Relaxed surfaces of MgNi4P2 (P42/mnm)

Miller indices refer to the conventional cell with roughly a = 6.9 Å, c = 3.5 Å. A slab's termination, or an adsorbate's site, needn't be the most stable one. Unless it was free, the lattice is the bulk crystal's, which may come from another functional.

A (211) slab (8 Mg, 32 Ni and 16 P atoms), relaxed in RPBE:
56
Lattice="7.9387 0 0 -3.0961 9.5029 0 0 0 22.9046" pbc="T T F"
P 4.142 1.396 7.259
Ni 2.099 8.975 7.301
P 0.192 1.319 7.41
Ni 3.566 6.779 7.702
Ni 2.159 2.283 7.776
Mg 4.641 4.196 7.925
Mg -0.655 8.98 8.034
Ni -0.096 3.411 8.055
Ni 1.938 4.896 8.138
Ni -0.411 5.943 8.185
P 1.46 7.088 8.195
Ni 6.09 1.622 8.35
P 5.578 6.93 8.45
Ni 4.517 9 8.548
Ni 3.759 1.495 9.557
P 2.567 3.468 9.675
P 6.485 3.329 9.778
Ni 2.087 8.812 9.768
Mg 0.834 1.512 10.24
Ni 0.518 4.413 10.235
Ni 6.109 5.52 10.202
Mg 3.241 6.268 10.28
Ni 0.473 6.982 10.342
Ni -1.916 8.071 10.443
P 0.053 9.175 10.745
Ni 4.499 3.648 10.804
P 4.014 8.993 10.833
Ni 5.967 1.495 10.988
Ni 2.17 3.577 11.917
Ni 3.638 1.424 12.101
P 1.027 5.582 12.072
P 4.988 5.4 12.16
Ni -0.981 6.504 12.461
Ni 4.568 7.593 12.563
Mg 1.8 8.306 12.624
Ni 7.619 0.659 12.669
Mg -0.636 3.56 12.665
Ni -1.068 9.055 12.703
P 1.652 1.743 13.127
Ni 2.954 5.763 13.136
P 5.57 1.604 13.229
Ni 4.378 3.577 13.348
Ni 0.524 5.575 14.356
P -0.537 7.645 14.455
Ni 2.047 3.45 14.554
P 3.581 7.487 14.71
Ni -2.486 8.632 14.72
Ni 6.199 0.175 14.767
Ni 0.294 1.661 14.85
Mg 5.696 5.595 14.87
Mg 3.496 0.876 14.979
Ni 5.978 2.789 15.129
Ni 1.475 7.796 15.202
P 0.006 3.753 15.494
P 3.996 3.675 15.646
Ni 2.942 5.6 15.604

A (211) slab with H added as an adsorbate (1 H, 8 Mg, 32 Ni and 16 P atoms), relaxed in RPBE with the first 32 atoms held:
57
Lattice="7.9387 0 0 -3.0961 9.5029 0 0 0 22.9046" pbc="T T F"
P 4.142 1.396 6.009
Ni 2.099 8.975 6.051
P 0.192 1.319 6.16
Ni 2.159 2.283 6.526
Ni 3.566 6.779 6.452
Mg 4.641 4.196 6.675
Ni -0.096 3.411 6.805
Mg -0.655 8.98 6.784
Ni 1.938 4.896 6.888
Ni -0.411 5.943 6.935
P 1.46 7.088 6.945
Ni 6.09 1.622 7.1
P 5.578 6.93 7.2
Ni 4.517 9 7.298
Ni 3.759 1.495 8.307
P 2.567 3.468 8.425
P 6.485 3.329 8.528
Ni 2.087 8.812 8.518
Mg 0.834 1.512 8.99
Ni 0.518 4.413 8.985
Ni 6.109 5.52 8.952
Mg 3.241 6.268 9.03
Ni 0.473 6.982 9.092
Ni -1.916 8.071 9.193
P 0.053 9.175 9.495
Ni 4.499 3.648 9.554
P 4.014 8.993 9.583
Ni 5.967 1.495 9.738
Ni 2.17 3.577 10.667
P 1.027 5.582 10.822
Ni 3.638 1.424 10.851
P 4.988 5.4 10.91
Ni -0.98 6.502 11.21
Ni 4.56 7.584 11.303
Mg -0.637 3.572 11.416
Mg 1.801 8.302 11.366
Ni 7.58 0.633 11.452
Ni -1.056 9.058 11.466
P 1.619 1.746 11.848
Ni 2.955 5.762 11.88
P 5.579 1.615 11.981
Ni 4.382 3.578 12.098
Ni 0.547 5.62 13.123
P -0.551 7.635 13.204
Ni 2.054 3.44 13.297
P 3.576 7.464 13.444
Ni -2.502 8.619 13.459
Ni 6.177 0.182 13.583
Ni 0.297 1.668 13.602
Mg 5.701 5.6 13.619
Mg 3.429 0.941 13.68
Ni 6 2.834 13.868
Ni 1.466 7.845 14.007
P 0.031 3.77 14.241
Ni 2.924 5.595 14.346
P 4.004 3.687 14.397
H 1.797 9.348 14.609

A (211) slab with H added as an adsorbate (1 H, 8 Mg, 32 Ni and 16 P atoms), relaxed in RPBE with the first 32 atoms held:
57
Lattice="7.9387 0 0 -3.0961 9.5029 0 0 0 22.9046" pbc="T T F"
P 4.142 1.396 6.009
Ni 2.099 8.975 6.051
P 0.192 1.319 6.16
Ni 2.159 2.283 6.526
Ni 3.566 6.779 6.452
Mg 4.641 4.196 6.675
Ni -0.096 3.411 6.805
Mg -0.655 8.98 6.784
Ni 1.938 4.896 6.888
Ni -0.411 5.943 6.935
P 1.46 7.088 6.945
Ni 6.09 1.622 7.1
P 5.578 6.93 7.2
Ni 4.517 9 7.298
Ni 3.759 1.495 8.307
P 2.567 3.468 8.425
P 6.485 3.329 8.528
Ni 2.087 8.812 8.518
Mg 0.834 1.512 8.99
Ni 0.518 4.413 8.985
Ni 6.109 5.52 8.952
Mg 3.241 6.268 9.03
Ni 0.473 6.982 9.092
Ni -1.916 8.071 9.193
P 0.053 9.175 9.495
Ni 4.499 3.648 9.554
P 4.014 8.993 9.583
Ni 5.967 1.495 9.738
Ni 2.17 3.577 10.667
P 1.027 5.582 10.822
Ni 3.638 1.424 10.851
P 4.988 5.4 10.91
Ni -0.979 6.502 11.202
Ni 4.582 7.604 11.329
Ni 7.623 0.678 11.416
Mg -0.644 3.556 11.415
Mg 1.807 8.327 11.371
Ni -1.083 9.055 11.46
P 1.651 1.743 11.881
Ni 2.959 5.758 11.872
P 5.574 1.584 12.006
Ni 4.383 3.571 12.095
Ni 0.534 5.6 13.092
P -0.552 7.647 13.199
Ni 2.05 3.457 13.29
P 3.556 7.466 13.42
Ni 6.246 0.181 13.587
Mg 5.698 5.612 13.623
Ni -2.496 8.621 13.551
Mg 3.498 0.879 13.734
Ni 0.336 1.674 13.674
Ni 5.992 2.837 13.873
Ni 1.47 7.813 13.932
P 0.02 3.79 14.233
Ni 2.918 5.599 14.343
P 3.999 3.689 14.386
H 7.778 0.312 14.508

A (211) slab with CH3 added as an adsorbate (1 C, 3 H, 8 Mg, 32 Ni and 16 P atoms), relaxed in RPBE with the first 32 atoms held:
60
Lattice="7.9387 0 0 -3.0961 9.5029 0 0 0 22.9046" pbc="T T F"
P 4.142 1.396 6.009
Ni 2.099 8.975 6.051
P 0.192 1.319 6.16
Ni 2.159 2.283 6.526
Ni 3.566 6.779 6.452
Mg 4.641 4.196 6.675
Ni -0.096 3.411 6.805
Mg -0.655 8.98 6.784
Ni 1.938 4.896 6.888
Ni -0.411 5.943 6.935
P 1.46 7.088 6.945
Ni 6.09 1.622 7.1
P 5.578 6.93 7.2
Ni 4.517 9 7.298
Ni 3.759 1.495 8.307
P 2.567 3.468 8.425
P 6.485 3.329 8.528
Ni 2.087 8.812 8.518
Mg 0.834 1.512 8.99
Ni 0.518 4.413 8.985
Ni 6.109 5.52 8.952
Mg 3.241 6.268 9.03
Ni 0.473 6.982 9.092
Ni -1.916 8.071 9.193
P 0.053 9.175 9.495
Ni 4.499 3.648 9.554
P 4.014 8.993 9.583
Ni 5.967 1.495 9.738
Ni 2.17 3.577 10.667
P 1.027 5.582 10.822
Ni 3.638 1.424 10.851
P 4.988 5.4 10.91
Ni -0.98 6.497 11.22
Ni 4.575 7.6 11.315
Ni 7.63 0.668 11.418
Mg -0.638 3.565 11.381
Mg 1.806 8.319 11.378
Ni -1.054 9.055 11.451
P 1.659 1.746 11.895
Ni 2.956 5.769 11.881
P 5.587 1.628 11.978
Ni 4.361 3.579 12.09
Ni 0.514 5.551 13.127
P -0.524 7.631 13.201
Ni 2.05 3.464 13.318
Ni 6.206 0.192 13.517
P 3.596 7.511 13.458
Ni -2.466 8.655 13.465
Ni 0.281 1.696 13.605
Mg 5.704 5.61 13.599
Mg 3.522 0.889 13.714
Ni 6.029 2.871 13.838
Ni 1.486 7.8 13.956
Ni 2.962 5.611 14.328
P 4.032 3.693 14.387
P 0.087 3.752 14.468
C 0.258 3.975 16.326
H 1.239 4.406 16.568
H -0.533 4.646 16.69
H 0.15 2.999 16.817

A (211) slab with CH3 added as an adsorbate (1 C, 3 H, 8 Mg, 32 Ni and 16 P atoms), relaxed in RPBE with the first 32 atoms held:
60
Lattice="7.9387 0 0 -3.0961 9.5029 0 0 0 22.9046" pbc="T T F"
P 4.142 1.396 6.009
Ni 2.099 8.975 6.051
P 0.192 1.319 6.16
Ni 2.159 2.283 6.526
Ni 3.566 6.779 6.452
Mg 4.641 4.196 6.675
Ni -0.096 3.411 6.805
Mg -0.655 8.98 6.784
Ni 1.938 4.896 6.888
Ni -0.411 5.943 6.935
P 1.46 7.088 6.945
Ni 6.09 1.622 7.1
P 5.578 6.93 7.2
Ni 4.517 9 7.298
Ni 3.759 1.495 8.307
P 2.567 3.468 8.425
P 6.485 3.329 8.528
Ni 2.087 8.812 8.518
Mg 0.834 1.512 8.99
Ni 0.518 4.413 8.985
Ni 6.109 5.52 8.952
Mg 3.241 6.268 9.03
Ni 0.473 6.982 9.092
Ni -1.916 8.071 9.193
P 0.053 9.175 9.495
Ni 4.499 3.648 9.554
P 4.014 8.993 9.583
Ni 5.967 1.495 9.738
Ni 2.17 3.577 10.667
P 1.027 5.582 10.822
Ni 3.638 1.424 10.851
P 4.988 5.4 10.91
Ni -0.982 6.509 11.204
Ni 4.555 7.583 11.297
Mg -0.64 3.574 11.413
Mg 1.792 8.299 11.382
Ni 7.568 0.627 11.468
Ni -1.055 9.064 11.465
P 1.616 1.747 11.852
Ni 2.958 5.758 11.868
P 5.581 1.61 11.995
Ni 4.381 3.577 12.091
Ni 0.562 5.643 13.114
P -0.546 7.644 13.197
Ni 2.07 3.437 13.297
P 3.561 7.482 13.427
Ni -2.505 8.622 13.449
Ni 6.153 0.206 13.637
Ni 0.298 1.681 13.606
Mg 5.699 5.626 13.608
Mg 3.448 0.91 13.665
Ni 6.02 2.88 13.845
Ni 1.455 7.868 14.061
P 0.052 3.792 14.237
Ni 2.926 5.606 14.331
P 4.02 3.71 14.389
C 1.77 9.407 15.442
H 5.844 0.29 15.791
H 4.125 0.64 15.812
H 1.586 8.479 16.033
